Relaxed structures: R-3m MgB9N(0001) on P63mc AlN(11-20)

2 cells of MgB9N(0001) on 2 of AlN(11-20), with [1-210] along [1-100]; the film is strained by +4.8% and −1.9% in the plane and −0.6% along its normal. The learned potential PET-MAD placed the film on the substrate, for up to three pairs of terminations. DFT then relaxed up to 6 Å on each side of the interface, with the rest of the substrate held and the rest of the film rigid, and the same atoms of each slab alone.

The interface (48 Al, 108 B, 12 Mg and 60 N atoms), relaxed in r2SCAN+rVV10:
228
Lattice="0 5.3721 0 -9.9436 0 0 0 0 50.4" pbc="T T F"
N -6.837 0.896 6.647
N -1.865 0.896 6.647
N -9.321 4.478 6.648
N -4.349 4.478 6.648
Al -5.074 0.734 6.818
Al -0.103 0.734 6.818
Al -7.559 4.64 6.815
Al -2.587 4.64 6.815
Al -7.456 1.804 8.13
Al -2.484 1.804 8.13
Al -4.971 3.568 8.129
Al 0.001 3.568 8.129
N -9.352 1.79 8.168
N -4.381 1.79 8.168
N -6.867 3.582 8.166
N -1.895 3.582 8.166
N -6.881 0.905 9.723
Al -4.981 0.891 9.742
N -1.909 0.905 9.723
Al -0.009 0.891 9.742
N -9.366 4.468 9.723
Al -7.466 4.482 9.741
N -4.394 4.468 9.723
Al -2.494 4.482 9.741
N -9.361 1.79 11.276
Al -7.466 1.794 11.278
N -4.389 1.79 11.276
Al -2.494 1.794 11.278
N -6.876 3.582 11.275
Al -4.98 3.579 11.277
N -1.904 3.582 11.275
Al -0.009 3.579 11.277
N -6.878 0.895 12.824
Al -4.98 0.895 12.824
N -1.906 0.895 12.824
Al -0.008 0.895 12.824
N -9.364 4.477 12.824
Al -7.466 4.477 12.824
N -4.392 4.477 12.824
Al -2.494 4.477 12.824
N -9.364 1.791 14.375
Al -7.466 1.791 14.375
N -4.392 1.791 14.375
Al -2.494 1.791 14.375
N -6.878 3.581 14.375
Al -4.98 3.581 14.375
N -1.906 3.581 14.375
Al -0.008 3.581 14.375
N -6.878 0.895 15.926
Al -4.98 0.895 15.926
N -1.906 0.895 15.926
Al -0.008 0.895 15.926
N -9.364 4.477 15.926
Al -7.466 4.477 15.926
N -4.392 4.477 15.926
Al -2.494 4.477 15.926
N -9.364 1.791 17.477
Al -7.466 1.791 17.477
N -4.392 1.791 17.477
Al -2.494 1.791 17.477
N -6.878 3.581 17.477
Al -4.98 3.581 17.477
N -1.906 3.581 17.477
Al -0.008 3.581 17.477
N -6.887 0.889 19.024
Al -4.987 0.903 19.026
N -1.9 0.902 19.031
Al -0.005 0.892 19.041
N -9.362 4.469 19.029
Al -7.461 4.468 19.032
N -4.392 4.487 19.021
Al -2.497 4.485 19.029
N -9.375 1.772 20.625
Al -7.471 1.77 20.587
N -4.391 1.808 20.557
Al -2.498 1.805 20.576
N -6.868 3.554 20.571
Al -4.973 3.595 20.573
N -1.915 3.601 20.591
Al -0.021 3.564 20.559
N -6.886 0.843 22.102
N -1.893 0.906 22.135
Al -4.995 0.951 22.136
Al -7.441 4.428 22.132
N -9.32 4.452 22.097
N -4.401 4.546 22.121
Al -0.015 0.842 22.191
Al -2.511 4.515 22.155
N -4.351 1.953 23.547
Al -9.872 3.426 23.507
Al -2.555 1.888 23.584
N -6.95 3.419 23.64
Al -5.069 3.631 23.606
N -1.784 3.602 23.573
Al -7.382 1.606 23.748
N -9.341 1.612 23.828
B -1.544 3.217 25.042
B -6.774 3.986 25.132
B -9.879 2.305 25.319
B -6.641 0.33 25.361
Mg -4.795 1.671 25.493
B -5.23 4.808 25.487
Mg -8.995 5.344 25.469
B -1.657 1.665 25.591
B -2.197 0.429 26.6
B -8.771 2.225 26.637
B -7.197 3.093 26.583
B -2.218 3.981 26.563
B -3.83 4.904 26.566
B -7.203 1.317 26.662
N -4.458 2.208 27.409
N -9.422 4.911 27.415
B -3.633 3.456 27.617
B -8.605 0.786 27.727
B -3.633 0.963 27.672
B -5.997 2.232 27.697
B -8.593 3.666 27.664
B -1.004 4.884 27.659
B -6.843 0.786 28.333
B -1.856 0.956 28.305
B -9.45 2.224 28.307
B -1.861 3.453 28.276
B -6.84 3.671 28.288
B -4.484 4.9 28.284
N -1.044 2.207 28.627
N -6.011 4.911 28.634
B -3.263 0.405 29.322
B -8.242 3.112 29.33
B -3.273 4.01 29.302
B -1.712 4.886 29.341
B -8.237 1.353 29.354
B -6.686 2.234 29.362
B -8.898 0.392 30.56
B -3.935 1.361 30.556
B -5.474 2.217 30.578
B -3.926 3.078 30.56
B -8.906 4.047 30.556
B -0.502 4.903 30.578
Mg -1.077 2.216 30.723
Mg -6.049 4.902 30.723
Mg -7.798 2.22 31.843
Mg -2.826 4.906 31.843
B -9.908 0.388 32.009
B -4.936 1.355 32.007
B -3.398 2.223 31.993
B -4.936 3.074 32.009
B -9.908 4.04 32.007
B -8.37 4.909 31.993
B -5.576 0.413 33.247
B -0.603 1.333 33.25
B -2.175 2.218 33.222
B -0.604 3.099 33.247
B -5.575 4.019 33.25
B -7.147 4.904 33.222
N -7.798 2.22 33.935
N -2.826 4.906 33.935
B -2.005 0.78 34.266
B -6.981 0.974 34.264
B -9.326 2.214 34.274
B -6.977 3.466 34.266
B -2.009 3.66 34.264
B -4.354 4.9 34.274
B -0.23 0.776 34.917
B -5.207 0.969 34.915
B -2.856 2.221 34.908
B -5.202 3.462 34.917
B -0.236 3.655 34.915
B -7.828 4.907 34.908
N -4.384 2.216 35.246
N -9.356 4.902 35.246
B -6.608 0.416 35.932
B -1.633 1.335 35.933
B -1.637 3.102 35.932
B -6.605 4.021 35.933
B -0.065 2.219 35.961
B -5.037 4.905 35.961
B -2.269 0.392 37.175
B -7.249 1.361 37.171
B -8.788 2.217 37.193
B -7.241 3.078 37.175
B -2.277 4.047 37.171
B -3.816 4.903 37.193
Mg -4.392 2.216 37.337
Mg -9.364 4.902 37.337
Mg -1.169 2.22 38.457
Mg -6.141 4.906 38.457
B -3.279 0.388 38.624
B -8.251 1.355 38.621
B -6.712 2.223 38.608
B -8.251 3.074 38.624
B -3.279 4.04 38.621
B -1.741 4.909 38.608
B -5.496 2.217 39.822
B -0.524 4.903 39.822
B -8.908 0.414 39.858
B -3.938 1.331 39.86
B -3.936 3.1 39.858
B -8.91 4.016 39.86
N -1.199 2.215 40.552
N -6.171 4.901 40.552
B -5.344 0.772 40.889
B -0.37 0.973 40.89
B -2.731 2.214 40.909
B -0.372 3.458 40.889
B -5.342 3.659 40.89
B -7.703 4.9 40.909
B -3.582 0.778 41.53
B -8.553 0.965 41.53
B -6.193 2.216 41.475
B -8.553 3.464 41.53
B -3.581 3.651 41.53
B -1.221 4.902 41.475
N -7.725 2.215 41.781
N -2.753 4.901 41.781
B -0.007 0.406 42.593
B -4.977 1.339 42.592
B -3.445 2.215 42.611
B -4.979 3.092 42.593
B -0.005 4.025 42.592
B -8.416 4.902 42.611
B -5.71 0.316 43.698
B -0.743 1.427 43.699
B -2.152 2.216 43.72
B -0.739 3.002 43.698
B -5.715 4.113 43.699
B -7.124 4.902 43.72
Mg -7.223 2.209 43.786
Mg -2.251 4.895 43.786

The strained slab of R-3m MgB9N(0001) alone (108 B, 12 Mg and 12 N atoms), relaxed in r2SCAN+rVV10:
132
Lattice="0 5.3721 0 -9.9436 0 0 0 0 32" pbc="T T F"
B -4.975 4.907 6.691
B -1.614 1.417 6.849
Mg -3.911 2.2 6.776
Mg -0.213 4.9 6.778
B -0.186 2.216 6.866
B -1.617 3.012 6.85
B -6.171 0.449 7.073
B -6.169 3.989 7.073
B -8.782 2.217 7.927
B -2.302 0.413 8.027
B -7.217 1.321 8.007
B -7.215 3.115 8.006
B -2.302 4.019 8.026
B -3.86 4.903 8.071
N -4.483 2.22 8.8
N -9.48 4.9 8.767
B -8.635 0.765 9.029
B -8.633 3.666 9.03
B -3.673 0.972 9.106
B -6.012 2.215 9.076
B -3.671 3.464 9.106
B -1.063 4.905 9.113
B -9.482 2.216 9.649
B -6.887 0.77 9.716
B -1.912 0.977 9.717
B -1.911 3.459 9.717
B -6.886 3.66 9.717
B -4.52 4.904 9.735
N -1.075 2.218 10.023
N -6.059 4.902 10.05
B -8.289 1.334 10.715
B -8.29 3.099 10.716
B -3.307 0.413 10.751
B -6.725 2.216 10.754
B -3.306 4.022 10.752
B -1.753 4.904 10.769
B -8.937 0.389 11.969
B -3.974 1.358 11.965
B -5.513 2.215 11.987
B -3.965 3.075 11.969
B -8.945 4.044 11.965
B -0.541 4.901 11.987
Mg -1.117 2.213 12.131
Mg -6.088 4.899 12.131
Mg -7.837 2.218 13.251
Mg -2.865 4.904 13.251
B -0.003 0.385 13.418
B -4.976 1.352 13.415
B -3.437 2.22 13.402
B -4.975 3.071 13.418
B -0.004 4.038 13.415
B -8.409 4.907 13.402
B -2.214 2.216 14.63
B -7.186 4.902 14.63
B -5.615 0.41 14.656
B -0.642 1.33 14.659
B -0.643 3.096 14.656
B -5.614 4.016 14.659
N -7.837 2.218 15.344
N -2.865 4.904 15.344
B -2.044 0.778 15.675
B -7.02 0.971 15.673
B -9.365 2.212 15.683
B -7.016 3.464 15.675
B -2.048 3.657 15.673
B -4.393 4.898 15.683
B -0.269 0.774 16.326
B -5.246 0.967 16.324
B -2.895 2.219 16.317
B -5.241 3.46 16.326
B -0.275 3.653 16.324
B -7.867 4.905 16.317
N -4.423 2.213 16.655
N -9.395 4.899 16.655
B -6.647 0.414 17.34
B -1.672 1.333 17.342
B -1.676 3.1 17.34
B -6.644 4.018 17.342
B -0.104 2.217 17.37
B -5.076 4.903 17.37
B -2.308 0.389 18.584
B -7.288 1.358 18.579
B -8.827 2.215 18.602
B -7.28 3.075 18.584
B -2.316 4.044 18.579
B -3.856 4.901 18.602
Mg -4.431 2.213 18.746
Mg -9.403 4.899 18.746
Mg -1.208 2.218 19.866
Mg -6.18 4.904 19.866
B -3.318 0.385 20.033
B -8.29 1.352 20.03
B -6.751 2.22 20.017
B -8.29 3.071 20.033
B -3.318 4.038 20.03
B -1.78 4.907 20.017
B -5.535 2.215 21.231
B -0.563 4.901 21.231
B -8.947 0.412 21.267
B -3.977 1.328 21.269
B -3.975 3.098 21.267
B -8.949 4.014 21.269
N -1.238 2.213 21.96
N -6.21 4.899 21.96
B -5.383 0.769 22.298
B -0.409 0.971 22.299
B -2.77 2.212 22.317
B -0.411 3.455 22.298
B -5.381 3.657 22.299
B -7.742 4.898 22.317
B -3.621 0.776 22.939
B -8.592 0.962 22.939
B -6.232 2.213 22.884
B -8.592 3.462 22.939
B -3.62 3.648 22.939
B -1.26 4.899 22.884
N -7.764 2.212 23.19
N -2.792 4.898 23.19
B -0.047 0.404 24.001
B -5.016 1.337 24.001
B -3.484 2.213 24.02
B -5.018 3.09 24.001
B -0.044 4.023 24.001
B -8.456 4.899 24.02
B -5.75 0.313 25.107
B -0.782 1.424 25.108
B -2.192 2.214 25.129
B -0.778 2.999 25.107
B -5.754 4.11 25.108
B -7.163 4.9 25.129
Mg -7.262 2.207 25.195
Mg -2.291 4.892 25.195
